Relaxed surfaces of Eu3GaO (I4/mcm)

Miller indices refer to the conventional cell with roughly a = 6.9 Å, c = 10.1 Å. A slab's termination, or an adsorbate's site, needn't be the most stable one. Unless it was free, the lattice is the bulk crystal's, which may come from another functional.

A (100) slab with H added as an adsorbate (Eu24Ga8HO8), relaxed in RPBE with the first 30 atoms held:
41
Lattice="7.0359 0 0 0 10.3582 0 0 0 28.7914" pbc="T T F"
Eu 4.634 0 6.57
Eu 2.334 5.179 6.564
Eu 7.032 2.543 7.823
Eu 7.032 7.815 7.823
O 6.664 0 7.869
O 0.346 5.179 7.877
Ga 3.507 2.59 8.116
Ga 3.507 7.768 8.116
Eu 1.955 0 9.234
Eu 5.094 5.179 9.169
Eu 5.496 0 9.996
Eu 1.545 5.179 9.981
Ga 0.011 2.586 11.316
Ga 0.011 7.772 11.316
O 3.418 0 11.414
Eu 3.528 2.609 11.42
O 3.627 5.179 11.405
Eu 3.528 7.749 11.42
Eu 5.709 5.179 12.727
Eu 1.333 0 12.752
Eu 2.185 5.179 13.538
Eu 4.845 0 13.565
O 6.928 0 14.886
Eu 7.027 2.569 14.872
O 0.101 5.179 14.877
Eu 7.027 7.789 14.872
Ga 3.508 2.594 14.975
Ga 3.508 7.765 14.975
Eu 1.974 0 16.311
Eu 5.059 5.179 16.296
Eu 5.465 0.008 17.148
Eu 1.535 5.153 17.053
Ga 6.973 2.54 18.185
Ga 7.026 7.753 18.157
O 3.166 0.002 18.429
O 3.897 5.186 18.436
Eu 3.531 7.69 18.438
Eu 3.462 2.66 18.467
H 1.092 3.631 19.02
Eu 5.921 5.155 19.712
Eu 1.207 10.237 19.752

A (100) slab with H added as an adsorbate (Eu24Ga8HO8), relaxed in RPBE with the first 30 atoms held:
41
Lattice="7.0359 0 0 0 10.3582 0 0 0 28.7914" pbc="T T F"
Eu 4.634 0 6.57
Eu 2.334 5.179 6.564
Eu 7.032 2.543 7.823
Eu 7.032 7.815 7.823
O 6.664 0 7.869
O 0.346 5.179 7.877
Ga 3.507 2.59 8.116
Ga 3.507 7.768 8.116
Eu 1.955 0 9.234
Eu 5.094 5.179 9.169
Eu 5.496 0 9.996
Eu 1.545 5.179 9.981
Ga 0.011 2.586 11.316
Ga 0.011 7.772 11.316
O 3.418 0 11.414
Eu 3.528 2.609 11.42
O 3.627 5.179 11.405
Eu 3.528 7.749 11.42
Eu 5.709 5.179 12.727
Eu 1.333 0 12.752
Eu 2.185 5.179 13.538
Eu 4.845 0 13.565
O 6.928 0 14.886
Eu 7.027 2.569 14.872
O 0.101 5.179 14.877
Eu 7.027 7.789 14.872
Ga 3.508 2.594 14.975
Ga 3.508 7.765 14.975
Eu 1.974 0 16.311
Eu 5.059 5.179 16.296
Eu 1.564 5.132 17.004
Eu 5.452 0.019 17.133
Ga 0.086 2.575 18.182
Ga 0.121 7.738 18.206
O 3.965 5.175 18.436
O 3.247 10.33 18.408
Eu 3.579 2.705 18.498
Eu 3.541 7.667 18.45
H 5.798 7.731 19.442
Eu 6.03 5.206 19.725
Eu 1.336 0.037 19.758

A (100) slab with NH2 added as an adsorbate (Eu24Ga8H2NO8, net moment 0.2 μB), relaxed in RPBE with the first 30 atoms held:
43
Lattice="7.0359 0 0 0 10.3582 0 0 0 28.7914" pbc="T T F"
Eu 4.634 0 6.57
Eu 2.334 5.179 6.564
Eu 7.032 2.543 7.823
Eu 7.032 7.815 7.823
O 6.664 0 7.869
O 0.346 5.179 7.877
Ga 3.507 2.59 8.116
Ga 3.507 7.768 8.116
Eu 1.955 0 9.234
Eu 5.094 5.179 9.169
Eu 5.496 0 9.996
Eu 1.545 5.179 9.981
Ga 0.011 2.586 11.316
Ga 0.011 7.772 11.316
O 3.418 0 11.414
Eu 3.528 2.609 11.42
O 3.627 5.179 11.405
Eu 3.528 7.749 11.42
Eu 5.709 5.179 12.727
Eu 1.333 0 12.752
Eu 2.185 5.179 13.538
Eu 4.845 0 13.565
O 6.928 0 14.886
Eu 7.027 2.569 14.872
O 0.101 5.179 14.877
Eu 7.027 7.789 14.872
Ga 3.508 2.594 14.975
Ga 3.508 7.765 14.975
Eu 1.974 0 16.311
Eu 5.059 5.179 16.296
Eu 1.573 5.188 17.081
Eu 5.446 10.329 17.105
Ga 0.059 7.796 18.12
Ga 6.992 2.61 18.162
O 3.81 5.138 18.334
O 3.158 0.023 18.431
Eu 3.545 2.63 18.452
Eu 3.493 7.744 18.709
Eu 1.159 0.063 19.715
Eu 5.75 5.326 19.824
N 4.26 6.975 20.972
H 3.49 6.609 21.546
H 4.73 7.662 21.572
